Relaxed surfaces of PLa2S2Cs (P-3m1)

Miller indices refer to the conventional cell with roughly a = 4.3 Å, c = 11.5 Å. A slab's termination, or an adsorbate's site, needn't be the most stable one. Unless it was free, the lattice is the bulk crystal's, which may come from another functional.

A (0001) slab (2 Cs, 4 La, 2 P and 4 S atoms), relaxed in r2SCAN+rVV10:
12
Lattice="4.299 0 0 0 7.4461 0 0 0 27.9085" pbc="T T F"
Cs 0 0.048 8.514
S 0 2.44 10.724
S 2.149 6.251 10.654
La 2.149 1.261 12.224
La 0 4.939 12.162
P 2.149 3.759 13.933
P 0 7.41 13.975
La 0 2.463 15.685
La 2.149 6.23 15.747
S 2.149 1.283 17.185
S 0 4.918 17.254
Cs 2.149 3.675 19.395

A (01-12) slab (5 Cs, 10 La, 5 P and 10 S atoms), relaxed in r2SCAN+rVV10:
30
Lattice="4.299 0 0 0 13.7241 0 0 0 29.5163" pbc="T T F"
Cs 0 4.797 8.267
S 2.149 7.679 8.254
La 0 9.497 8.552
P 2.149 11.687 8.62
La 0 0.018 8.746
S 2.149 1.971 8.794
S 0 9.599 11.371
Cs 2.149 6.817 11.596
La 2.149 11.538 11.593
La 2.149 2.151 11.688
P 0 13.71 11.657
S 0 4.068 11.893
S 2.149 11.672 14.485
La 0 13.603 14.706
P 2.149 2.02 14.758
La 0 4.161 14.81
Cs 0 8.882 14.758
S 2.149 6.092 15.031
S 0 13.696 17.624
La 2.149 1.889 17.828
P 0 4.054 17.86
La 2.149 6.226 17.924
Cs 2.149 10.947 17.921
S 0 8.165 18.146
S 2.149 2.069 20.722
La 0 4.022 20.77
P 2.149 6.077 20.896
La 0 8.267 20.965
Cs 0 12.967 21.249
S 2.149 10.085 21.262

A (01-13) slab (10 Cs, 20 La, 10 P and 20 S atoms), relaxed in r2SCAN+rVV10:
60
Lattice="8.598 0 0 -2.1495 16.0516 0 0 0 29.7497" pbc="T T F"
Cs 0 3.652 8.104
S 2.114 1.297 9.075
S 6.484 1.297 9.075
La 6.448 15.441 9.418
La 2.15 15.502 9.388
P 0.015 13.431 9.688
P 4.284 13.43 9.686
S -0.002 9.439 10.031
La 2.147 11.308 10.029
La 6.452 11.303 10.026
S 4.302 9.461 10.053
Cs 2.197 6.736 10.728
Cs 6.403 6.735 10.729
S 0 4.064 11.599
S 4.299 4.054 11.693
La 2.165 2.124 11.84
La 6.433 2.124 11.84
P 2.15 16.042 12.256
P 6.449 16.035 12.262
La 0.003 13.904 12.633
La 4.296 13.902 12.632
S 2.149 11.953 12.775
S 6.45 11.956 12.766
Cs 0 9.283 13.498
Cs 4.299 9.292 13.515
S 2.141 6.632 14.29
S 6.456 6.633 14.292
La 0 4.698 14.474
La 4.299 4.698 14.494
P 2.149 2.591 14.875
P 6.448 2.591 14.875
La 0 0.483 15.255
La 4.299 0.483 15.276
S 0.008 14.601 15.46
S 4.292 14.6 15.458
Cs 6.449 11.941 16.235
Cs 2.15 11.95 16.252
S 0.001 9.28 16.975
S 4.297 9.277 16.984
La 2.146 7.329 17.116
La 6.451 7.331 17.118
P -0.001 5.191 17.494
P 4.299 5.198 17.487
La 2.134 3.057 17.91
La 6.463 3.057 17.91
S 0 1.127 18.057
S 4.299 1.117 18.151
Cs -0.047 14.497 19.021
Cs 4.345 14.498 19.021
La 0.002 9.925 19.72
La 4.295 9.93 19.723
S 2.151 11.794 19.718
S 6.445 11.772 19.697
P 2.134 7.802 20.062
P 6.464 7.803 20.064
La 4.299 5.792 20.331
La 0 5.731 20.362
S 2.185 3.884 20.675
S 6.413 3.884 20.674
Cs 4.299 1.529 21.646

A (01-11) slab (8 Cs, 16 La, 8 P and 16 S atoms), relaxed in r2SCAN+rVV10:
48
Lattice="8.598 0 0 -2.1495 12.1148 0 0 0 30.5515" pbc="T T F"
Cs 0 5.928 7.822
S 2.104 8.401 8.638
S 6.494 8.403 8.633
La 4.298 9.954 9.416
La 0 10.035 9.455
P 2.163 12.086 10.092
P 6.437 12.089 10.097
La 2.157 1.885 10.736
La 6.443 1.878 10.742
S 0.002 3.803 11.164
S 4.299 3.736 11.284
Cs 2.205 6.535 11.549
Cs 6.393 6.534 11.545
S 0.001 9.322 12.199
S 4.298 9.327 12.179
La 2.152 11.128 12.913
La 6.446 11.13 12.912
P 2.143 1.119 13.53
P 6.455 1.112 13.552
La -0.002 3.212 14.089
La 4.301 3.197 14.115
S 2.145 5.005 14.794
S 6.453 5.009 14.789
Cs 0 7.773 15.276
Cs 4.299 7.774 15.276
S 2.154 10.542 15.758
S 6.444 10.538 15.762
La 2.148 0.236 16.436
La 6.45 0.22 16.463
P -0.006 2.32 17
P 4.305 2.313 17.022
La 2.147 4.419 17.638
La 6.451 4.417 17.639
S 0.001 6.22 18.373
S 4.298 6.225 18.352
Cs 2.094 9.013 19.002
Cs 6.504 9.013 19.006
S 0 11.811 19.268
S 4.297 11.744 19.387
La 4.292 1.547 19.816
La 0.006 1.555 19.809
P 2.136 3.461 20.459
P 6.46 3.459 20.455
La 4.299 5.513 21.097
La 0.001 5.593 21.135
S 2.195 7.147 21.914
S 6.403 7.144 21.919
Cs 4.299 9.619 22.729

A (0001) slab (4 Cs, 8 La, 4 P and 8 S atoms), relaxed in r2SCAN+rVV10 with the first 14 atoms held:
24
Lattice="4.299 0 0 0 7.4461 0 0 0 39.4371" pbc="T T F"
P 0 0 13.954
P 2.149 3.723 13.954
La 0 2.482 15.714
La 2.149 6.205 15.714
S 2.149 1.241 17.22
S 0 4.964 17.22
Cs 0 0 19.719
Cs 2.149 3.723 19.719
S 0 2.482 22.217
S 2.149 6.205 22.217
La 2.149 1.241 23.723
La 0 4.964 23.723
P 0 0 25.483
P 2.149 3.723 25.483
Cs 0 0.046 8.522
S 0 2.454 10.716
S 2.149 6.238 10.664
La 2.149 1.262 12.222
La 0 4.937 12.164
La 0 2.461 27.215
La 2.149 6.232 27.273
S 2.149 1.269 28.721
S 0 4.931 28.773
Cs 2.149 3.677 30.915
